Relaxed point defects in InO (I4/mmm)

Each is one defect in a periodic cell, named by the atoms that it adds and removes. Nearby atoms may have rearranged, and its site needn't be the most stable one. Unless it was free, the lattice is the bulk crystal's, which may come from another functional.

Cd in place of one In atom (CdIn23O24, charge -1), loosely relaxed in r2SCAN:
48
Lattice="-5.8713 5.8713 -4.7535 -5.8713 -5.8713 -4.7535 -3.9142 3.9142 9.5069" pbc="T T T"
O -9.722 0.002 -7.07
In -9.79 -1.947 -6.146
In -9.791 1.95 -6.147
In -5.868 -1.963 -3.35
In -9.79 -1.948 -3.379
In -13.702 1.964 -3.394
In -9.796 1.955 -3.38
In -5.866 1.973 -3.353
Cd -5.877 5.876 -3.432
O -7.845 -1.938 -2.383
O -3.892 -1.947 -2.387
O -9.799 0.002 -2.37
O -5.861 0.005 -2.367
O -11.754 1.948 -2.382
O -7.847 1.945 -2.392
O -3.894 1.95 -2.385
O -9.801 3.897 -2.383
O -5.873 -3.844 -2.302
O -5.874 3.853 -2.3
O -7.897 5.871 -2.298
In -7.821 -3.916 -1.389
In -7.83 0.006 -1.393
In -3.889 0.001 -1.388
In -11.75 3.91 -1.388
In -7.828 3.916 -1.389
In -11.735 -0.003 1.372
In -7.815 0.005 1.37
In -3.898 0.004 1.397
In -11.75 3.917 1.398
In -7.849 3.908 1.373
O -7.804 -1.95 2.331
O -9.772 0.007 2.324
O -9.773 7.827 2.338
O -5.864 0.007 2.379
O -11.732 1.94 2.365
O -7.825 1.958 2.378
O -3.922 1.982 2.371
O -9.791 3.912 2.393
O -5.887 3.918 2.361
O -11.729 5.892 2.369
O -7.834 5.869 2.359
In -9.768 -1.952 3.385
In -9.788 1.937 3.365
In -5.867 1.965 3.362
In -9.783 5.889 3.364
In -5.887 5.868 3.358
In -5.858 1.967 6.129
O -5.862 3.919 7.095

Cd in place of one In atom (CdIn23O24, charge +1), loosely relaxed in r2SCAN:
48
Lattice="-5.8713 5.8713 -4.7535 -5.8713 -5.8713 -4.7535 -3.9142 3.9142 9.5069" pbc="T T T"
O -9.714 0.001 -7.101
In -9.775 -1.966 -6.126
In -9.783 1.963 -6.13
In -9.796 -1.944 -3.361
In -13.644 1.909 -3.373
In -9.804 1.944 -3.365
In -5.881 -1.922 -3.339
In -5.873 1.931 -3.342
Cd -5.879 5.861 -3.185
O -7.848 -1.936 -2.361
O -3.906 -1.939 -2.368
O -9.806 0 -2.352
O -7.853 1.937 -2.393
O -3.901 1.935 -2.362
O -9.798 3.896 -2.381
O -5.879 -3.845 -2.343
O -5.882 0.004 -2.325
O -11.747 1.953 -2.338
O -5.873 3.832 -2.323
O -7.902 5.871 -2.318
In -7.845 -3.894 -1.393
In -7.853 0.008 -1.38
In -3.938 -0.002 -1.352
In -11.704 3.909 -1.352
In -7.847 3.882 -1.382
In -11.772 0.035 1.387
In -3.938 0.004 1.422
In -7.777 0.057 1.393
In -11.716 3.92 1.411
In -7.826 3.908 1.39
O -7.798 -1.958 2.375
O -9.77 0.018 2.388
O -5.873 0.008 2.43
O -11.721 1.95 2.397
O -7.825 1.967 2.421
O -3.927 1.978 2.391
O -9.775 3.914 2.39
O -5.879 3.916 2.391
O -11.72 5.886 2.409
O -7.828 5.861 2.393
O -9.761 7.819 2.382
In -9.763 -1.954 3.087
In -9.781 1.988 3.404
In -5.861 1.979 3.389
In -9.771 5.844 3.401
In -5.874 5.857 3.386
In -5.899 1.925 6.145
O -5.867 3.912 7.166

Cd in place of one In atom (CdIn23O24, atomic moments summing to 0.7 μB), loosely relaxed in r2SCAN:
48
Lattice="-5.8713 5.8713 -4.7535 -5.8713 -5.8713 -4.7535 -3.9142 3.9142 9.5069" pbc="T T T"
O -9.723 -0.001 -7.086
In -9.791 1.953 -6.134
In -13.68 1.942 -3.369
In -9.801 1.949 -3.366
In -5.876 -1.938 -3.335
In -5.871 1.946 -3.339
Cd -5.875 5.865 -3.32
O -7.847 -1.94 -2.361
O -3.899 -1.942 -2.369
O -9.804 0.001 -2.355
O -7.851 1.94 -2.381
O -3.896 1.939 -2.368
O -11.752 1.951 -2.351
O -9.798 3.898 -2.375
O -5.876 -3.85 -2.329
O -5.875 0.004 -2.329
O -5.873 3.845 -2.317
O -7.892 5.87 -2.317
In -7.83 -3.911 -1.385
In -7.848 0.004 -1.371
In -3.915 0 -1.359
In -11.723 3.909 -1.36
In -7.833 3.903 -1.381
In -3.913 3.914 -1.379
In -11.744 0.009 1.393
In -7.804 0.025 1.395
In -3.922 0.004 1.416
In -11.733 3.918 1.411
In -7.834 3.91 1.388
In -3.922 3.923 1.391
O -7.805 -1.954 2.377
O -9.771 0.009 2.386
O -5.871 0.006 2.414
O -11.725 1.945 2.389
O -7.825 1.962 2.406
O -3.925 1.977 2.391
O -9.782 3.913 2.394
O -5.882 3.916 2.386
O -11.725 5.889 2.398
O -7.831 5.866 2.386
O -9.767 7.823 2.386
In -9.764 -1.955 3.272
In -9.782 1.968 3.394
In -5.865 1.972 3.388
In -9.777 5.86 3.394
In -5.88 5.862 3.383
In -5.871 1.952 6.151
O -5.86 3.914 7.154
